Relaxed structures: Fd-3m ScNi2(111) on R-3m B6O(0001)

4 cells of ScNi2(111) on 3 of B6O(0001), with [1-10] along [1-100]; the film is strained by −3.8% and −3.8% in the plane and +2.8% along its normal. The learned potential PET-MAD placed the film on the substrate, for up to three pairs of terminations. DFT then relaxed up to 6 Å on each side of the interface, with the rest of the substrate held and the rest of the film rigid, and the same atoms of each slab alone.

The interface (144 B, 48 Ni, 24 O and 24 Sc atoms), relaxed in r2SCAN+rVV10:
240
Lattice="0 9.3058 0 -8.0591 -4.6529 0 0 0 40.32" pbc="T T F"
B -6.19 -3.572 6.625
B -5.372 -2.159 6.626
B -7.245 1.081 6.624
B -3.503 1.081 6.625
B -1.873 1.081 6.624
B -2.686 2.494 6.626
B -4.559 5.734 6.624
B -0.817 5.734 6.625
B 0.001 7.147 6.626
O -2.686 -1.55 7.37
O -5.372 3.103 7.37
O 0.001 3.103 7.37
B -6.801 -2.275 7.583
B -3.942 -2.275 7.578
B -2.686 -0.099 7.579
B -6.628 2.378 7.578
B -4.114 2.378 7.583
B -1.255 2.378 7.578
B -5.372 4.554 7.579
B 0 4.554 7.579
B -1.428 7.03 7.583
B -6.802 -3.925 8.24
B -5.373 -1.45 8.24
B -6.628 0.726 8.237
B -4.115 0.728 8.24
B -1.255 0.726 8.237
B -2.687 3.203 8.24
B -3.941 5.379 8.237
B -1.429 5.381 8.24
B 0 7.856 8.24
O -5.372 0.001 8.53
O 0 0.001 8.53
O -2.686 4.654 8.53
B -6.254 -2.591 9.272
B -4.49 -2.591 9.271
B -8.058 0.533 9.272
B -2.685 0.533 9.272
B -7.177 2.062 9.271
B -3.568 2.061 9.272
B -1.804 2.062 9.271
B -5.371 5.186 9.272
B -0.882 6.714 9.272
B -7.169 -2.065 10.58
B -3.576 -2.065 10.58
B -2.686 -0.523 10.58
B -6.263 2.588 10.58
B -4.483 2.588 10.58
B -0.89 2.588 10.58
B -5.373 4.13 10.58
B 0 4.13 10.58
B -1.796 7.241 10.58
O -5.373 0 11.411
O 0 0 11.411
O -2.686 4.653 11.411
B -6.647 -0.736 11.638
B -4.098 -0.736 11.638
B -1.275 -0.736 11.638
B -5.373 1.472 11.638
B 0 1.472 11.638
B -6.784 3.917 11.638
B -3.961 3.917 11.638
B -1.412 3.917 11.638
B -2.686 6.125 11.638
B -6.647 -2.366 12.284
B -4.098 -2.366 12.284
B -2.686 0.079 12.284
B -6.784 2.287 12.284
B -3.961 2.287 12.284
B -1.412 2.287 12.284
B -5.373 4.732 12.284
B 0 4.732 12.284
B -1.275 6.94 12.284
O -5.373 -3.102 12.511
O -2.686 1.551 12.511
O 0 6.204 12.511
B -7.169 -1.037 13.342
B -3.576 -1.037 13.342
B -1.796 -1.037 13.342
B -5.373 2.074 13.342
B 0 2.074 13.342
B -6.263 3.616 13.342
B -4.483 3.616 13.342
B -0.89 3.616 13.342
B -2.686 6.727 13.342
B -6.263 -0.514 14.666
B -4.483 -0.514 14.666
B -0.89 -0.514 14.666
B -5.373 1.028 14.666
B 0 1.028 14.666
B -7.169 4.139 14.666
B -3.576 4.139 14.666
B -1.796 4.139 14.666
B -2.686 5.681 14.666
O -5.373 -3.102 15.497
O -2.686 1.551 15.497
O 0 6.204 15.497
B -6.647 -3.838 15.724
B -5.373 -1.63 15.724
B -6.784 0.815 15.724
B -3.961 0.815 15.724
B -1.412 0.815 15.724
B -2.686 3.023 15.724
B -4.098 5.468 15.724
B -1.275 5.468 15.724
B 0 7.676 15.724
B -6.784 -0.815 16.37
B -3.961 -0.815 16.37
B -1.412 -0.815 16.37
B -5.373 1.63 16.37
B 0 1.63 16.37
B -6.647 3.838 16.37
B -4.098 3.838 16.37
B -1.275 3.838 16.37
B -2.686 6.283 16.37
O -2.686 -1.551 16.597
O -5.373 3.102 16.597
O 0 3.102 16.597
B -7.172 -4.137 17.432
B -5.376 -1.027 17.43
B -6.261 0.517 17.43
B -4.482 0.511 17.43
B -0.891 0.511 17.432
B -8.056 3.626 17.432
B -2.685 3.625 17.419
B -3.578 5.166 17.42
B -1.796 5.168 17.419
B -2.686 2.573 18.735
B -4.489 5.691 18.735
B -0.887 5.695 18.735
B -6.263 -3.611 18.758
B -5.377 -2.081 18.751
B -7.174 1.045 18.753
B -3.569 1.038 18.751
B -1.802 1.035 18.758
B -8.056 2.576 18.759
O -8.047 -1.558 19.534
O -2.687 -1.536 19.536
O -5.387 3.095 19.537
B -6.78 -2.287 19.846
B -2.69 -0.074 19.847
B -6.652 2.363 19.849
B -4.109 2.376 19.785
B -1.264 2.372 19.792
B -5.374 4.562 19.794
B -0.005 4.561 19.785
B -3.949 7.023 19.785
B -1.424 7.025 19.792
B -2.686 3.197 20.404
B -3.949 5.38 20.406
B -1.428 5.381 20.404
B -5.359 -1.48 20.453
B -6.663 0.729 20.455
B -1.281 0.745 20.47
B -4.099 0.753 20.453
B -6.776 5.389 20.47
B -0.007 7.825 20.471
O -5.374 0.001 20.567
O -0.002 0.001 20.602
O -2.688 4.653 20.581
B -3.613 2.138 21.488
B -1.746 2.13 21.486
B -5.345 5.102 21.488
B -0.043 5.104 21.487
B -4.402 6.716 21.489
B -0.974 6.726 21.486
B -6.223 -2.591 21.58
B -2.704 0.563 21.581
B -7.199 2.031 21.585
Ni -4.761 3.402 22.792
Ni -0.551 3.473 22.784
Ni -2.727 7.073 22.79
Ni -4.538 1.061 23.045
Ni -4.856 -1.245 23.054
Ni -6.697 0.184 23.061
Ni -0.694 1.173 23.141
Ni -6.686 4.664 23.142
Ni -0.657 8.107 23.121
Ni -2.618 2.411 23.283
Ni -4.656 5.723 23.281
Ni -0.768 5.821 23.28
Sc -6.771 -2.292 24.234
Sc -2.682 -0.081 24.235
Sc -6.647 2.356 24.244
Sc -2.682 4.65 24.277
Ni -3.969 -2.28 25.071
Ni -8.037 -0.08 25.069
Ni -4.101 2.338 25.067
Ni -0.003 9.296 25.089
Sc -5.363 -0.002 25.582
Sc -1.346 2.292 25.591
Sc -5.39 4.676 25.59
Sc -1.305 6.982 25.591
Ni -7.373 -3.498 27.084
Ni -5.358 -2.33 27.077
Ni -7.377 -1.183 27.091
Ni -3.344 -1.154 27.091
Ni -1.34 0.001 27.098
Ni -7.387 1.147 27.077
Ni -3.358 1.163 27.078
Ni -5.383 2.319 27.095
Ni -7.388 3.475 27.089
Ni -3.368 3.487 27.055
Ni -1.336 4.632 27.062
Ni -3.345 5.82 27.063
Sc -5.37 -0.006 28.563
Sc -1.341 2.321 28.563
Sc -5.37 4.647 28.563
Sc -1.341 6.974 28.563
Ni -6.713 -2.333 29.105
Ni -2.684 -0.007 29.105
Ni -6.713 2.32 29.105
Ni -2.684 4.646 29.105
Sc -8.056 -0.006 29.615
Sc -4.026 2.321 29.615
Sc -8.056 4.647 29.615
Sc -4.026 6.974 29.615
Ni -8.051 -2.335 31.135
Ni -6.043 -1.178 31.134
Ni -4.021 -0.009 31.135
Ni -2.013 1.148 31.134
Ni -6.042 1.159 31.136
Ni -8.051 2.318 31.135
Ni -6.043 3.475 31.134
Ni -2.013 3.485 31.136
Ni -4.021 4.644 31.135
Ni -6.042 5.812 31.136
Ni -2.013 5.801 31.134
Ni -2.013 8.138 31.136
Sc -8.053 -0.01 32.543
Sc -4.024 2.316 32.543
Sc -8.053 4.643 32.543
Sc -4.024 6.969 32.543
Ni -5.367 -0.012 33.136
Ni -1.337 2.314 33.136
Ni -5.367 4.641 33.136
Ni -1.337 6.967 33.136
Sc -6.712 -2.334 33.755
Sc -2.682 -0.008 33.755
Sc -6.712 2.319 33.755
Sc -2.682 4.645 33.755

The strained slab of Fd-3m ScNi2(111) alone (48 Ni and 24 Sc atoms), relaxed in r2SCAN+rVV10:
72
Lattice="0 9.3058 0 -8.0591 -4.6529 0 0 0 24" pbc="T T F"
Ni -4.699 -1.145 6.672
Ni -6.701 0.011 6.672
Ni -4.699 1.168 6.656
Ni -0.669 1.181 6.672
Ni -2.672 2.337 6.672
Ni -4.699 3.508 6.672
Ni -0.669 3.494 6.656
Ni -6.701 4.664 6.672
Ni -4.698 5.821 6.656
Ni -0.669 5.834 6.672
Ni -2.672 6.99 6.672
Ni -0.669 8.147 6.656
Sc -6.712 2.333 7.85
Sc -6.712 -2.32 7.85
Sc -2.683 0.006 7.85
Sc -2.683 4.659 7.851
Ni -4.031 -2.327 8.605
Ni -0.001 -0.001 8.605
Ni -4.03 2.325 8.605
Ni -0.001 4.652 8.605
Sc -5.37 0.005 9.116
Sc -1.34 2.331 9.116
Sc -5.37 4.658 9.116
Sc -1.34 6.985 9.116
Ni -7.386 -3.487 10.608
Ni -5.371 -2.324 10.621
Ni -7.387 -1.161 10.62
Ni -3.357 -1.161 10.607
Ni -1.342 0.002 10.62
Ni -7.387 1.166 10.608
Ni -3.358 1.166 10.621
Ni -5.371 2.329 10.62
Ni -7.387 3.492 10.62
Ni -3.357 3.492 10.608
Ni -1.342 4.655 10.62
Ni -3.357 5.819 10.62
Sc -5.374 0 12.097
Sc -1.344 2.326 12.097
Sc -5.374 4.652 12.097
Sc -1.344 6.979 12.097
Ni -6.717 -2.328 12.639
Ni -2.688 -0.001 12.639
Ni -6.717 2.325 12.639
Ni -2.688 4.652 12.639
Sc -4.03 -2.327 13.149
Sc -0.001 0 13.149
Sc -4.03 2.326 13.149
Sc -0.001 4.653 13.149
Ni -6.046 -3.489 14.67
Ni -8.055 -2.33 14.669
Ni -6.047 -1.173 14.669
Ni -2.017 -1.163 14.67
Ni -4.025 -0.003 14.669
Ni -6.046 1.164 14.67
Ni -2.017 1.154 14.669
Ni -8.055 2.323 14.669
Ni -6.047 3.48 14.669
Ni -2.017 3.49 14.67
Ni -4.025 4.649 14.669
Ni -2.017 5.806 14.669
Sc -8.057 -0.005 16.077
Sc -4.028 2.322 16.077
Sc -8.057 4.648 16.077
Sc -4.028 6.975 16.077
Ni -5.371 -0.007 16.671
Ni -1.341 2.32 16.671
Ni -5.371 4.646 16.671
Ni -1.341 6.973 16.671
Sc -6.715 -2.329 17.289
Sc -2.686 -0.002 17.289
Sc -6.715 2.324 17.289
Sc -2.686 4.651 17.289

The interface (144 B, 48 Ni, 24 O and 24 Sc atoms), relaxed in r2SCAN+rVV10:
240
Lattice="0 9.3058 0 -8.0591 -4.6529 0 0 0 40.32" pbc="T T F"
B -6.19 -3.572 6.83
B -5.372 -2.159 6.831
B -7.245 1.081 6.829
B -3.503 1.081 6.83
B -1.873 1.081 6.829
B -2.686 2.494 6.831
B -4.559 5.734 6.829
B -0.817 5.734 6.83
B 0.001 7.147 6.831
O -2.686 -1.55 7.576
O -5.372 3.103 7.576
O 0.001 3.103 7.576
B -6.801 -2.275 7.788
B -3.942 -2.275 7.783
B -2.686 -0.099 7.784
B -6.628 2.378 7.783
B -4.114 2.378 7.788
B -1.255 2.378 7.783
B -5.372 4.554 7.784
B 0 4.554 7.784
B -1.428 7.03 7.788
B -6.802 -3.925 8.445
B -5.373 -1.45 8.445
B -6.628 0.726 8.442
B -4.115 0.728 8.445
B -1.255 0.726 8.442
B -2.687 3.203 8.445
B -3.941 5.379 8.442
B -1.429 5.381 8.445
B 0 7.856 8.445
O -5.372 0.001 8.735
O 0 0.001 8.735
O -2.686 4.654 8.735
B -6.254 -2.591 9.477
B -4.49 -2.591 9.476
B -8.058 0.533 9.477
B -2.685 0.533 9.477
B -7.177 2.062 9.476
B -3.568 2.061 9.477
B -1.804 2.062 9.476
B -5.371 5.186 9.477
B -0.882 6.714 9.477
B -7.169 -2.065 10.785
B -3.576 -2.065 10.785
B -2.686 -0.523 10.785
B -6.263 2.588 10.785
B -4.483 2.588 10.785
B -0.89 2.588 10.785
B -5.373 4.13 10.785
B 0 4.13 10.785
B -1.796 7.241 10.785
O -5.373 0 11.616
O 0 0 11.616
O -2.686 4.653 11.616
B -6.647 -0.736 11.843
B -4.098 -0.736 11.843
B -1.275 -0.736 11.843
B -5.373 1.472 11.843
B 0 1.472 11.843
B -6.784 3.917 11.843
B -3.961 3.917 11.843
B -1.412 3.917 11.843
B -2.686 6.125 11.843
B -6.647 -2.366 12.489
B -4.098 -2.366 12.489
B -2.686 0.079 12.489
B -6.784 2.287 12.489
B -3.961 2.287 12.489
B -1.412 2.287 12.489
B -5.373 4.732 12.489
B 0 4.732 12.489
B -1.275 6.94 12.489
O -5.373 -3.102 12.716
O -2.686 1.551 12.716
O 0 6.204 12.716
B -7.169 -1.037 13.547
B -3.576 -1.037 13.547
B -1.796 -1.037 13.547
B -5.373 2.074 13.547
B 0 2.074 13.547
B -6.263 3.616 13.547
B -4.483 3.616 13.547
B -0.89 3.616 13.547
B -2.686 6.727 13.547
B -6.263 -0.514 14.871
B -4.483 -0.514 14.871
B -0.89 -0.514 14.871
B -5.373 1.028 14.871
B 0 1.028 14.871
B -7.169 4.139 14.871
B -3.576 4.139 14.871
B -1.796 4.139 14.871
B -2.686 5.681 14.871
O -5.373 -3.102 15.702
O -2.686 1.551 15.702
O 0 6.204 15.702
B -6.647 -3.838 15.929
B -5.373 -1.63 15.929
B -6.784 0.815 15.929
B -3.961 0.815 15.929
B -1.412 0.815 15.929
B -2.686 3.023 15.929
B -4.098 5.468 15.929
B -1.275 5.468 15.929
B 0 7.676 15.929
B -6.784 -0.815 16.575
B -3.961 -0.815 16.575
B -1.412 -0.815 16.575
B -5.373 1.63 16.575
B 0 1.63 16.575
B -6.647 3.838 16.575
B -4.098 3.838 16.575
B -1.275 3.838 16.575
B -2.686 6.283 16.575
O -2.686 -1.551 16.802
O -5.373 3.102 16.802
O 0 3.102 16.802
B -5.37 -1.028 17.631
B -6.264 0.517 17.635
B -4.484 0.511 17.633
B -0.892 0.511 17.631
B -2.688 3.623 17.635
B -7.166 5.166 17.635
B -3.574 5.168 17.634
B -1.798 5.17 17.631
B -0.002 8.281 17.633
B -5.358 -2.072 18.957
B -3.58 1.025 18.962
B -1.803 1.024 18.957
B -7.18 1.052 18.957
B -2.694 2.562 18.958
B -6.245 5.692 18.959
B -4.471 5.694 18.962
B -0.9 5.703 18.956
B -0.01 7.241 18.962
O -0.001 3.102 19.664
O -2.687 -1.55 19.787
O -5.373 3.103 19.785
B -6.79 -2.268 19.976
B -6.655 2.378 20.027
B -4.105 2.355 20.026
B -1.256 2.362 19.976
B -5.361 4.575 20.027
B -0.014 4.56 19.975
B -3.959 -2.281 20.052
B -2.684 -0.084 20.051
B -1.419 7.02 20.051
B -6.769 -3.895 20.666
B -5.385 -1.463 20.659
B -6.675 0.74 20.664
B -4.086 0.74 20.677
B -1.263 0.742 20.661
B -2.677 3.157 20.664
B -3.97 5.399 20.678
B -1.414 5.376 20.659
B -0.005 7.823 20.678
O -5.388 0.012 20.882
O -2.69 4.635 20.882
O -8.043 4.661 20.882
B -6.361 -2.458 21.688
B -3.593 2.039 21.723
B -7.186 2.093 21.723
B -1.637 2.087 21.688
B -0.064 5.027 21.687
B -5.34 5.175 21.723
B -4.531 -2.563 21.76
B -2.645 0.554 21.758
B -0.887 6.666 21.758
Ni -0.001 3.108 22.925
Sc -2.685 -1.549 23.212
Sc -7.063 -4.044 23.332
Sc -6.388 0.554 23.322
Sc -2.662 3.505 23.321
Ni -3.913 0.907 23.445
Ni -8.009 2.939 23.444
Ni -4.202 5.469 23.447
Sc -5.374 3.104 24.006
Sc -5.435 -1.781 24.189
Sc -1.512 0.962 24.179
Sc -1.102 5.492 24.182
Ni -3.354 -0.372 25.55
Ni -1.33 7.747 25.549
Ni -7.47 -2.724 25.59
Ni -7.337 -0.45 25.587
Ni -5.308 0.768 25.598
Ni -7.344 1.916 25.606
Ni -3.36 1.986 25.61
Ni -1.319 3.184 25.581
Ni -7.429 4.216 25.595
Ni -3.391 4.322 25.599
Ni -5.416 5.408 25.611
Ni -3.37 6.583 25.552
Sc -5.353 -1.553 27.101
Sc -1.356 0.774 27.1
Sc -5.373 3.11 27.053
Sc -1.342 5.451 27.1
Ni -6.739 -3.884 27.602
Ni -2.683 -1.543 27.575
Ni -6.693 0.77 27.6
Ni -2.681 3.136 27.6
Sc -8.055 -1.541 28.188
Sc -4.023 0.795 28.18
Sc -8.052 3.105 28.18
Sc -4.034 5.436 28.178
Ni -8.052 -3.868 29.626
Ni -6.042 -2.708 29.623
Ni -4.023 -1.541 29.626
Ni -6.042 -0.376 29.624
Ni -2.013 -0.381 29.623
Ni -8.052 0.785 29.626
Ni -6.042 1.945 29.623
Ni -2.012 1.95 29.624
Ni -4.023 3.112 29.626
Ni -6.042 4.277 29.624
Ni -2.013 4.271 29.623
Ni -2.012 6.603 29.624
Sc -8.056 -1.542 31.144
Sc -4.026 0.784 31.144
Sc -8.056 3.111 31.144
Sc -4.026 5.437 31.144
Ni -5.371 -1.542 31.603
Ni -1.341 0.785 31.603
Ni -5.371 3.111 31.603
Ni -1.341 5.438 31.603
Sc -6.713 -3.868 32.364
Sc -2.684 -1.542 32.364
Sc -6.713 0.785 32.364
Sc -2.684 3.111 32.364
Ni -6.722 -1.544 33.548
Ni -4.692 -0.371 33.545
Ni -2.693 0.783 33.548
Ni -4.693 1.937 33.545
Ni -0.662 1.956 33.545
Ni -6.722 3.109 33.548
Ni -4.692 4.282 33.545
Ni -0.663 4.263 33.545
Ni -2.693 5.436 33.548
Ni -4.693 6.59 33.545
Ni -0.662 6.609 33.545
Ni -0.663 8.916 33.545

The strained slab of Fd-3m ScNi2(111) alone (48 Ni and 24 Sc atoms), relaxed in r2SCAN+rVV10:
72
Lattice="0 9.3058 0 -8.0591 -4.6529 0 0 0 24" pbc="T T F"
Sc -6.721 -3.865 6.639
Sc -2.685 -1.533 6.628
Sc -6.716 0.786 6.638
Sc -2.684 3.128 6.635
Ni -4.03 0.791 7.312
Ni -0.001 3.122 7.314
Ni -4.027 5.446 7.313
Ni -0.003 7.776 7.313
Sc -5.367 -1.536 7.91
Sc -1.348 0.799 7.91
Sc -5.37 3.119 7.909
Sc -1.34 5.456 7.913
Ni -7.389 -2.712 9.316
Ni -7.392 -0.372 9.323
Ni -3.362 -0.388 9.319
Ni -5.389 0.783 9.315
Ni -7.39 1.941 9.318
Ni -3.362 1.953 9.324
Ni -1.359 3.11 9.318
Ni -7.39 4.282 9.321
Ni -3.36 4.265 9.316
Ni -5.387 5.436 9.317
Ni -3.359 6.605 9.325
Ni -1.358 7.766 9.319
Sc -5.379 -1.539 10.834
Sc -1.348 0.787 10.835
Sc -5.379 3.113 10.834
Sc -1.35 5.439 10.837
Ni -6.721 -3.862 11.362
Ni -2.691 -1.536 11.364
Ni -6.72 0.79 11.363
Ni -2.691 3.116 11.363
Sc -4.034 0.79 11.883
Sc -0.004 3.116 11.884
Sc -4.035 5.443 11.884
Sc -0.005 7.769 11.883
Ni -6.052 -2.703 13.373
Ni -4.032 -1.536 13.376
Ni -6.051 -0.371 13.373
Ni -2.022 -0.377 13.373
Ni -0.003 0.79 13.376
Ni -6.052 1.95 13.373
Ni -2.022 1.955 13.373
Ni -4.032 3.116 13.376
Ni -6.051 4.282 13.373
Ni -2.022 4.276 13.373
Ni -0.003 5.443 13.376
Ni -2.022 6.608 13.373
Sc -4.036 0.789 14.894
Sc -0.006 3.115 14.894
Sc -4.036 5.442 14.894
Sc -0.006 7.768 14.894
Ni -5.38 -1.537 15.353
Ni -1.351 0.789 15.353
Ni -5.38 3.116 15.353
Ni -1.351 5.442 15.353
Sc -6.723 -3.864 16.114
Sc -2.693 -1.537 16.114
Sc -6.723 0.789 16.114
Sc -2.693 3.116 16.114
Ni -4.702 -2.711 17.295
Ni -6.732 -1.539 17.298
Ni -4.702 -0.366 17.295
Ni -0.673 -0.385 17.295
Ni -2.702 0.787 17.298
Ni -4.702 1.942 17.295
Ni -0.672 1.96 17.295
Ni -6.732 3.114 17.298
Ni -4.702 4.287 17.295
Ni -0.673 4.268 17.295
Ni -2.702 5.44 17.298
Ni -0.672 6.613 17.295

The interface (144 B, 48 Ni, 24 O and 24 Sc atoms), relaxed in r2SCAN+rVV10:
240
Lattice="0 9.3058 0 -8.0591 -4.6529 0 0 0 40.96" pbc="T T F"
B -6.19 -3.572 6.743
B -5.372 -2.159 6.744
B -7.245 1.081 6.742
B -3.503 1.081 6.743
B -1.873 1.081 6.742
B -2.686 2.494 6.744
B -4.559 5.734 6.742
B -0.817 5.734 6.743
B 0.001 7.147 6.744
O -2.686 -1.55 7.489
O -5.372 3.103 7.489
O 0.001 3.103 7.489
B -6.801 -2.275 7.701
B -3.942 -2.275 7.696
B -2.686 -0.099 7.697
B -6.628 2.378 7.696
B -4.114 2.378 7.701
B -1.255 2.378 7.696
B -5.372 4.554 7.697
B 0 4.554 7.697
B -1.428 7.03 7.701
B -6.802 -3.925 8.358
B -5.373 -1.45 8.359
B -6.628 0.726 8.355
B -4.115 0.728 8.358
B -1.255 0.726 8.355
B -2.687 3.203 8.359
B -3.941 5.379 8.355
B -1.429 5.381 8.358
B 0 7.856 8.359
O -5.372 0.001 8.648
O 0 0.001 8.648
O -2.686 4.654 8.648
B -6.254 -2.591 9.391
B -4.49 -2.591 9.389
B -8.058 0.533 9.391
B -2.685 0.533 9.391
B -7.177 2.062 9.389
B -3.568 2.061 9.391
B -1.804 2.062 9.389
B -5.371 5.186 9.391
B -0.882 6.714 9.391
B -7.169 -2.065 10.698
B -3.576 -2.065 10.698
B -2.686 -0.523 10.698
B -6.263 2.588 10.698
B -4.483 2.588 10.698
B -0.89 2.588 10.698
B -5.373 4.13 10.698
B 0 4.13 10.698
B -1.796 7.241 10.698
O -5.373 0 11.529
O 0 0 11.529
O -2.686 4.653 11.529
B -6.647 -0.736 11.756
B -4.098 -0.736 11.756
B -1.275 -0.736 11.756
B -5.373 1.472 11.756
B 0 1.472 11.756
B -6.784 3.917 11.756
B -3.961 3.917 11.756
B -1.412 3.917 11.756
B -2.686 6.125 11.756
B -6.647 -2.366 12.402
B -4.098 -2.366 12.402
B -2.686 0.079 12.402
B -6.784 2.287 12.402
B -3.961 2.287 12.402
B -1.412 2.287 12.402
B -5.373 4.732 12.402
B 0 4.732 12.402
B -1.275 6.94 12.402
O -5.373 -3.102 12.629
O -2.686 1.551 12.629
O 0 6.204 12.629
B -7.169 -1.037 13.46
B -3.576 -1.037 13.46
B -1.796 -1.037 13.46
B -5.373 2.074 13.46
B 0 2.074 13.46
B -6.263 3.616 13.46
B -4.483 3.616 13.46
B -0.89 3.616 13.46
B -2.686 6.727 13.46
B -6.263 -0.514 14.785
B -4.483 -0.514 14.785
B -0.89 -0.514 14.785
B -5.373 1.028 14.785
B 0 1.028 14.785
B -7.169 4.139 14.785
B -3.576 4.139 14.785
B -1.796 4.139 14.785
B -2.686 5.681 14.785
O -5.373 -3.102 15.616
O -2.686 1.551 15.616
O 0 6.204 15.616
B -6.647 -3.838 15.842
B -5.373 -1.63 15.842
B -6.784 0.815 15.842
B -3.961 0.815 15.842
B -1.412 0.815 15.842
B -2.686 3.023 15.842
B -4.098 5.468 15.842
B -1.275 5.468 15.842
B 0 7.676 15.842
B -6.784 -0.815 16.488
B -3.961 -0.815 16.488
B -1.412 -0.815 16.488
B -5.373 1.63 16.488
B 0 1.63 16.488
B -6.647 3.838 16.488
B -4.098 3.838 16.488
B -1.275 3.838 16.488
B -2.686 6.283 16.488
O -2.686 -1.551 16.715
O -5.373 3.102 16.715
O 0 3.102 16.715
B -5.378 -1.03 17.54
B -0.895 0.514 17.534
B -8.053 3.626 17.545
B -3.582 5.163 17.543
B -1.795 5.163 17.529
B -7.175 -4.138 17.563
B -6.258 0.512 17.552
B -4.486 0.516 17.551
B -2.692 3.626 17.555
B -1.806 1.036 18.845
B -0.877 5.683 18.831
B -6.273 -3.615 18.907
B -5.384 -2.071 18.865
B -7.15 1.028 18.891
B -3.586 1.046 18.884
B -8.042 2.563 18.86
B -2.698 2.58 18.89
B -4.505 5.687 18.862
O -2.691 -1.552 19.556
O -8.051 -1.557 19.677
O -5.374 3.104 19.761
B -3.957 -2.276 19.862
B -2.685 -0.099 19.882
B -1.264 2.354 19.938
B -0.007 4.565 19.937
B -1.436 7.016 19.853
B -6.777 -2.268 19.986
B -6.641 2.361 19.975
B -4.108 2.36 19.995
B -5.374 4.575 19.984
B -1.286 0.717 20.506
B -3.982 5.414 20.541
B -1.423 5.403 20.484
B -0.015 7.793 20.542
B -6.735 -3.881 20.64
B -5.344 -1.474 20.559
B -4.062 0.742 20.606
B -6.685 0.755 20.624
B -2.686 3.126 20.597
O -8.042 4.645 20.774
O -2.695 4.642 20.759
O -5.367 0.01 20.859
B -4.354 -2.492 21.6
B -2.619 0.391 21.626
B -1.746 2.001 21.602
B -0.095 5.181 21.597
B -1.045 6.718 21.587
B -6.174 -2.513 21.736
B -7.246 2.047 21.729
B -3.518 2.029 21.788
B -5.353 5.224 21.751
Ni -2.671 7.682 22.638
Sc -3.101 5.077 22.91
Sc -0.303 8.732 22.882
Sc -4.681 -0.195 23.091
Sc -0.061 3.179 23.062
Ni -2.076 1.549 23.538
Ni -6.41 2.332 23.534
Ni -0.494 5.814 23.509
Ni -4.175 2.733 23.614
Ni -5.715 4.564 23.701
Ni -6.007 -2.313 24.023
Ni -7.837 -3.783 24.658
Ni -2.146 -0.459 24.701
Ni -6.557 0.268 24.689
Ni -2.197 3.706 24.733
Ni -2.324 6.59 24.737
Sc -3.906 1.071 25.723
Sc -7.955 2.961 25.666
Sc -4.196 5.516 25.744
Sc -7.963 -1.469 25.994
Ni -5.347 3.184 26.041
Ni -5.297 -1.359 26.191
Ni -1.336 0.958 26.419
Ni -1.198 5.403 26.365
Sc -6.726 -3.877 26.99
Sc -2.637 -1.452 27.002
Sc -6.551 0.857 27.086
Sc -2.654 3.288 27.101
Ni -4.641 -2.615 28.327
Ni -6.618 -1.468 28.414
Ni -4.611 -0.289 28.403
Ni -0.63 -0.289 28.414
Ni -2.623 0.907 28.433
Ni -4.642 2.057 28.375
Ni -6.655 3.206 28.355
Ni -4.66 4.37 28.356
Ni -2.61 5.536 28.413
Ni -0.599 6.684 28.383
Ni -0.593 2.036 28.451
Ni -0.582 4.37 28.467
Sc -6.648 -3.775 29.924
Sc -2.619 -1.448 29.924
Sc -6.648 0.878 29.924
Sc -2.619 3.205 29.924
Ni -7.991 -1.449 30.429
Ni -3.961 0.877 30.429
Ni -7.991 3.204 30.429
Ni -3.961 5.53 30.429
Sc -5.304 -1.447 31.007
Sc -1.275 0.879 31.007
Sc -5.304 3.206 31.007
Sc -1.275 5.532 31.007
Ni -7.316 -2.609 32.428
Ni -7.323 -0.285 32.425
Ni -3.287 -0.283 32.428
Ni -5.303 0.874 32.426
Ni -7.316 2.044 32.428
Ni -3.293 2.041 32.425
Ni -1.274 3.2 32.426
Ni -7.323 4.368 32.425
Ni -3.287 4.37 32.428
Ni -5.303 5.526 32.426
Ni -3.293 6.694 32.425
Ni -1.274 7.853 32.426
Sc -5.304 -1.451 34.028
Sc -1.274 0.876 34.028
Sc -5.304 3.202 34.028
Sc -1.274 5.529 34.028
Ni -6.642 -3.774 34.347
Ni -2.612 -1.448 34.347
Ni -6.642 0.879 34.347
Ni -2.612 3.205 34.347

The strained slab of Fd-3m ScNi2(111) alone (48 Ni and 24 Sc atoms), relaxed in r2SCAN+rVV10:
72
Lattice="0 9.3058 0 -8.0591 -4.6529 0 0 0 25.6" pbc="T T F"
Sc -8.055 -1.481 7.141
Sc -4.025 0.846 7.141
Sc -8.055 3.172 7.141
Sc -4.025 5.499 7.141
Ni -8.045 -3.81 8.505
Ni -6.05 -2.66 8.521
Ni -4.015 -1.484 8.505
Ni -6.048 -0.31 8.504
Ni -2.021 -0.333 8.521
Ni -8.045 0.843 8.505
Ni -6.05 1.993 8.521
Ni -2.018 2.017 8.504
Ni -4.015 3.169 8.505
Ni -6.048 4.343 8.504
Ni -2.021 4.32 8.521
Ni -2.018 6.67 8.504
Sc -8.052 -1.473 10.002
Sc -4.022 0.854 10.002
Sc -8.052 3.18 10.002
Sc -4.022 5.506 10.002
Ni -5.364 -1.47 10.496
Ni -1.334 0.856 10.496
Ni -5.364 3.183 10.496
Ni -1.334 5.509 10.496
Sc -6.706 -3.795 11.071
Sc -2.677 -1.469 11.071
Sc -6.706 0.857 11.071
Sc -2.677 3.184 11.071
Ni -4.694 -2.631 12.534
Ni -6.705 -1.47 12.534
Ni -4.694 -0.31 12.535
Ni -0.664 -0.305 12.534
Ni -2.676 0.857 12.534
Ni -4.694 2.022 12.534
Ni -0.665 2.017 12.535
Ni -6.705 3.183 12.534
Ni -4.694 4.343 12.535
Ni -0.664 4.348 12.534
Ni -2.676 5.509 12.534
Ni -0.665 6.67 12.535
Sc -6.71 -3.799 14.038
Sc -2.681 -1.472 14.038
Sc -6.71 0.854 14.038
Sc -2.681 3.18 14.038
Ni -8.053 -1.474 14.544
Ni -4.023 0.853 14.544
Ni -8.053 3.179 14.544
Ni -4.023 5.506 14.544
Sc -5.367 -1.472 15.121
Sc -1.337 0.855 15.121
Sc -5.367 3.181 15.121
Sc -1.337 5.508 15.121
Ni -7.378 -2.634 16.542
Ni -7.385 -0.31 16.54
Ni -3.349 -0.307 16.542
Ni -5.365 0.849 16.54
Ni -7.378 2.019 16.542
Ni -3.356 2.017 16.54
Ni -1.336 3.176 16.54
Ni -7.385 4.343 16.54
Ni -3.349 4.346 16.542
Ni -5.365 5.502 16.54
Ni -3.356 6.67 16.54
Ni -1.336 7.829 16.54
Sc -5.366 -1.475 18.142
Sc -1.336 0.851 18.142
Sc -5.366 3.178 18.142
Sc -1.336 5.504 18.142
Ni -6.704 -3.799 18.461
Ni -2.675 -1.472 18.461
Ni -6.704 0.854 18.461
Ni -2.675 3.181 18.461
